Relaxed structures from a DFT study of these cases:
- the reaction OH* + Hhfac → hfac* + H2O (Hhfac = hexafluoroacetylacetone (enol)) on amorphous SiO2 with 4.1 OH per nm²
- the reaction Hhfac → hfac* + H* (by O-H scission, opening one of the surface's Si-O bonds; Hhfac = hexafluoroacetylacetone (enol)) on amorphous SiO2 with 4.1 OH per nm²
- hexafluoroacetylacetone (enol) adsorbed on amorphous SiO2 with 4.1 OH per nm²

They can include metastable forms and reference structures, such as a clean host or a free molecule. Learned potentials proposed many of the starting structures, and made any amorphous part.

A slab (C5F6H12O61Si29), relaxed in r2SCAN+rVV10 with the first 34 atoms held:
113
Lattice="12.0481 0 0 -0.1842 12.0409 0 0 0 32.5" pbc="T T F"
H 6.495 8.504 6
H 1.397 2.37 6.221
H 5.891 4.253 6.189
H 11.44 11.547 6.236
O 0.269 11.59 6.618
O 0.771 2.226 6.933
O 8.161 3.645 7.092
H 10.634 4.226 7.212
Si 6.606 3.958 7.436
Si 6.571 8.685 7.449
Si 0.771 0.764 7.654
O 7.192 10.182 7.744
H 2.94 4.14 7.884
Si 9.444 3.98 8.027
O 5.941 2.668 8.148
O 7.549 7.546 8.092
O 5.076 8.57 8.086
O 2.237 0.405 8.21
O 6.488 5.182 8.481
O 9.145 0.083 8.704
O 11.695 0.874 8.784
O 9.067 5.368 8.81
O 3.884 10.753 8.875
O 9.703 2.679 8.951
Si 7.654 6.183 8.968
Si 7.948 10.878 9
Si 3.326 0.06 9.346
Si 10.2 1.178 9.301
Si 4.285 9.267 9.312
O 8.806 9.659 9.647
O 2.968 8.441 9.835
O 6.863 11.426 10.101
O 5.329 9.28 10.562
O 2.308 11.819 10.685
Si 3.015 4.287 9.329
O 3.004 5.883 9.463
O 4.471 1.163 9.661
Si 5.367 2.513 9.67
O 4.387 3.746 9.99
O 1.809 3.561 10.139
O 7.32 6.417 10.535
Si 2.848 7.019 10.569
O 6.53 2.609 10.811
O 10.352 1.097 10.902
Si 9.19 9.468 11.216
O 1.4 6.796 11.267
O 11.729 3.283 11.549
O 10.673 9.999 11.507
O 4.134 7.026 11.572
Si 1.299 3.309 11.659
O 8.998 7.956 11.713
Si 7.102 11.49 11.706
O 9.038 3.179 11.779
Si 10.451 2.371 11.906
Si 4.961 8.396 11.91
Si 7.606 2.43 12.016
Si 7.654 7.075 11.967
Si 2.009 0.276 12.141
O 7.969 0.855 12.054
O 8.173 10.357 12.106
O 1.933 1.909 12.225
O 0.335 11.773 12.385
O 6.407 7.994 12.489
O 1.718 4.578 12.604
Si 1.183 6.118 12.732
O 5.857 11.326 12.724
Si 11.423 10.565 12.817
O 3.971 9.255 12.85
O 7.94 6.04 13.165
O 11.717 6.124 13.324
O 2.76 11.618 13.271
O 10.723 1.821 13.395
O 0.205 9.307 13.387
O 7.124 2.759 13.524
O 1.968 7.176 13.697
O 10.366 11.24 13.885
Si 3.364 10.267 13.956
Si 10.272 0.705 14.45
Si 1.163 8.433 14.376
H 7.987 10.342 14.431
Si 5.948 11.272 14.377
F 3.735 2.554 14.584
Si 8.248 6.445 14.728
O 9.708 7.184 14.737
Si 11.191 6.567 14.822
O 7.122 10.247 14.847
O 8.766 1.012 14.874
Si 7.361 1.879 14.895
O 2.27 9.494 14.878
O 4.56 10.688 14.94
O 6.245 0.717 14.956
H 7.021 8.309 15.15
O 0.649 3.167 15.15
F 2.956 4.422 15.371
O 7.112 7.371 15.371
O 0.157 7.705 15.418
C 1.576 2.494 15.562
C 3.003 3.109 15.565
H 11.717 4.531 15.611
O 8.374 5.088 15.616
O 11.171 0.879 15.827
O 11.101 5.264 15.785
H 9.295 4.916 15.89
C 1.479 1.157 16.104
H 7.513 3.723 16.092
C 0.312 0.49 16.245
O 7.226 2.792 16.19
F 11.536 10.269 16.368
H 2.37 0.709 16.523
F 3.622 2.87 16.728
C 0.059 11.256 17.077
F 1.258 10.843 17.48
F 11.346 11.472 18.156
